Relaxed structures: La2Ru3RhGe4

One point defect at a time was put into La2Ru3RhGe4: Ge vacancy (next to 1 Ge, 2 Rh and 2 Ru); La-on-Ru antisite (site 1 of 3); La vacancy. The perfect cell has 30 atoms. Its lattice was held, and the atoms relaxed.

La2Ru3RhGe4 (P-4m2), relaxed in r2SCAN:
{"group": "P-4m2", "cell": {"a": 4.278, "c": 10.269}, "sites": [["Ge", "2g", 0, 0.5, 0.113], ["Ge", "2g", 0, 0.5, 0.3831], ["La", "2g", 0, 0.5, 0.7545], ["Rh", "1d", 0, 0, 0.5], ["Ru", "1a", 0, 0, 0], ["Ru", "1b", 0.5, 0.5, 0], ["Ru", "1c", 0.5, 0.5, 0.5]]}

La2Ru3RhGe4 (P-4m2), relaxed in PBEsol:
{"group": "P-4m2", "cell": {"a": 4.24, "c": 10.176}, "sites": [["Ge", "2g", 0, 0.5, 0.1159], ["Ge", "2g", 0, 0.5, 0.3809], ["La", "2g", 0, 0.5, 0.7541], ["Rh", "1d", 0, 0, 0.5], ["Ru", "1a", 0, 0, 0], ["Ru", "1b", 0.5, 0.5, 0], ["Ru", "1c", 0.5, 0.5, 0.5]]}

A neutral Ge vacancy (next to 1 Ge, 2 Rh and 2 Ru) in La2Ru3RhGe4 (P-4m2), 30-atom cell, relaxed in r2SCAN:
29
Lattice="4.278 4.278 0 -8.5561 4.278 0 0 0 10.2686" pbc="T T T"
Ru 0.001 0.004 0.01
Ru -2.138 2.14 0.013
Ru 2.138 2.138 0.013
Ru -0.001 4.274 0.01
Ge -6.403 4.265 1.155
Ge -2.153 4.291 1.155
Ge 2.139 4.278 1.161
La 0 2.139 2.528
La -4.313 6.444 2.604
La 0.035 6.39 2.604
Ge -6.422 4.28 3.971
Ge -2.134 4.276 3.971
Ge 2.139 4.278 4.007
Rh 0.001 0.086 5.14
Ru -2.067 2.136 5.13
Ru 2.067 2.142 5.13
Rh -0.001 4.192 5.14
Rh -4.278 4.278 5.148
Ru -2.139 6.417 5.148
Ge 0.039 6.373 6.263
Ge -4.317 6.461 6.263
La 2.139 4.278 7.649
La -6.44 4.296 7.698
La -2.116 4.26 7.698
Ge 0 2.139 9.118
Ge -4.282 6.423 9.1
Ge 0.004 6.411 9.1
Ru -4.278 4.278 10.238
Ru -2.139 6.417 10.242

A neutral Ge vacancy (next to 1 Ge, 2 Rh and 2 Ru) in La2Ru3RhGe4 (P-4m2), 30-atom cell, relaxed in PBEsol:
29
Lattice="4.2401 4.2401 0 -8.4803 4.2401 0 0 0 10.1757" pbc="T T T"
Ru 0.003 0.005 0.006
Ru -2.119 2.123 0.009
Ru -0.003 4.235 0.006
Ru -6.361 6.357 0.009
Ge -6.343 4.225 1.178
Ge 2.12 4.24 1.18
Ge -2.137 4.256 1.178
La 0 2.12 2.489
La 0.036 6.33 2.586
La -4.276 6.391 2.586
Ge -6.365 4.245 3.908
Ge -2.115 4.235 3.908
Ge 2.12 4.24 3.952
Rh 0.002 0.113 5.112
Ru -2 2.119 5.114
Ru 2 2.121 5.114
Rh -0.002 4.127 5.112
Rh -4.24 4.24 5.1
Ru -2.12 6.36 5.1
Ge 0.051 6.312 6.221
Ge -4.291 6.409 6.221
La -2.101 4.229 7.625
La 2.12 4.24 7.591
La -6.379 4.251 7.625
Ge 0 2.12 8.984
Ge -4.244 6.367 8.978
Ge 0.004 6.353 8.978
Ru -4.24 4.24 10.142
Ru -2.12 6.36 10.147

A neutral La-on-Ru antisite (site 1 of 3) in La2Ru3RhGe4 (P-4m2), 30-atom cell, relaxed in r2SCAN:
{"group": "C222", "cell": {"a": 6.05, "b": 18.15, "c": 10.269}, "sites": [["Ge", "4k", 0.25, 0.25, 0.1149], ["Ge", "4k", 0.25, 0.25, 0.3797], ["Ge", "8l", 0.2154, 0.4068, 0.8614], ["Ge", "8l", 0.2482, 0.4156, 0.6139], ["La", "2a", 0, 0, 0], ["La", "4k", 0.25, 0.25, 0.7473], ["La", "8l", 0.2458, 0.0861, 0.2604], ["Rh", "2d", 0, 0, 0.5], ["Rh", "4h", 0, 0.3316, 0.5], ["Ru", "2b", 0, 0.5, 0], ["Ru", "2c", 0, 0.5, 0.5], ["Ru", "4g", 0, 0.1637, 0], ["Ru", "4g", 0, 0.3323, 0], ["Ru", "4h", 0, 0.1678, 0.5]]}

A neutral La-on-Ru antisite (site 1 of 3) in La2Ru3RhGe4 (P-4m2), 30-atom cell, relaxed in PBEsol:
{"group": "C222", "cell": {"a": 5.996, "b": 17.989, "c": 10.176}, "sites": [["Ge", "4k", 0.25, 0.25, 0.1176], ["Ge", "4k", 0.25, 0.25, 0.3772], ["Ge", "8l", 0.2153, 0.4071, 0.8603], ["Ge", "8l", 0.2483, 0.4155, 0.615], ["La", "2a", 0, 0, 0], ["La", "4k", 0.25, 0.25, 0.7475], ["La", "8l", 0.245, 0.0858, 0.26], ["Rh", "2d", 0, 0, 0.5], ["Rh", "4h", 0, 0.3313, 0.5], ["Ru", "2b", 0, 0.5, 0], ["Ru", "2c", 0, 0.5, 0.5], ["Ru", "4g", 0, 0.163, 0], ["Ru", "4g", 0, 0.3319, 0], ["Ru", "4h", 0, 0.1681, 0.5]]}

A neutral La vacancy in La2Ru3RhGe4 (P-4m2), 30-atom cell, relaxed in r2SCAN:
29
Lattice="4.278 4.278 0 -8.5561 4.278 0 0 0 10.2686" pbc="T T T"
Ru -4.278 4.278 0.023
Ru -2.139 6.417 0.026
Ge -6.437 4.303 1.158
Ge -2.119 4.253 1.158
Ge 2.139 4.278 1.187
La -4.294 6.436 2.52
La 0.016 6.398 2.52
Ge -6.438 4.3 3.936
Ge -2.118 4.256 3.936
Ge 2.139 4.278 3.929
Rh -0.006 0.003 5.146
Ru -2.135 2.131 5.139
Ru 2.135 2.147 5.139
Rh -4.278 4.278 5.114
Rh 0.006 4.275 5.146
Ru -2.139 6.417 5.113
Ge -4.275 2.14 6.317
Ge 0 2.139 6.313
Ge -4.281 6.416 6.317
La 2.139 4.278 7.746
La -6.403 4.26 7.762
La -2.154 4.296 7.762
Ge 0 2.139 9.063
Ge -4.29 6.433 9.141
Ge 0.012 6.401 9.141
Ru -0.013 0.037 10.259
Ru -2.109 2.125 10.251
Ru 2.109 2.153 10.251
Ru 0.013 4.241 10.259

A neutral La vacancy in La2Ru3RhGe4 (P-4m2), 30-atom cell, relaxed in PBEsol:
29
Lattice="4.2401 4.2401 0 -8.4803 4.2401 0 0 0 10.1757" pbc="T T T"
Ru -4.24 4.24 0.023
Ru -2.12 6.36 0.027
Ge -2.098 4.213 1.18
Ge 2.12 4.24 1.203
Ge -6.382 4.267 1.18
La 0.007 6.35 2.5
La -4.247 6.371 2.5
Ge -2.099 4.216 3.876
Ge 2.12 4.24 3.872
Ge -6.382 4.264 3.876
Ru -2.118 2.111 5.096
Ru 2.118 2.129 5.096
Rh -4.24 4.24 5.068
Rh 0.005 4.239 5.102
Rh 4.235 4.241 5.102
Ru -2.12 6.36 5.066
Ge -4.241 2.124 6.286
Ge 0 2.12 6.279
Ge -4.24 6.357 6.286
La -6.346 4.225 7.686
La 2.12 4.24 7.675
La -2.134 4.255 7.686
Ge 0 2.12 8.952
Ge 0.008 6.347 9.024
Ge -4.249 6.374 9.024
Ru -0.012 0.034 10.164
Ru -2.093 2.106 10.156
Ru 2.093 2.134 10.156
Ru 0.012 4.206 10.164
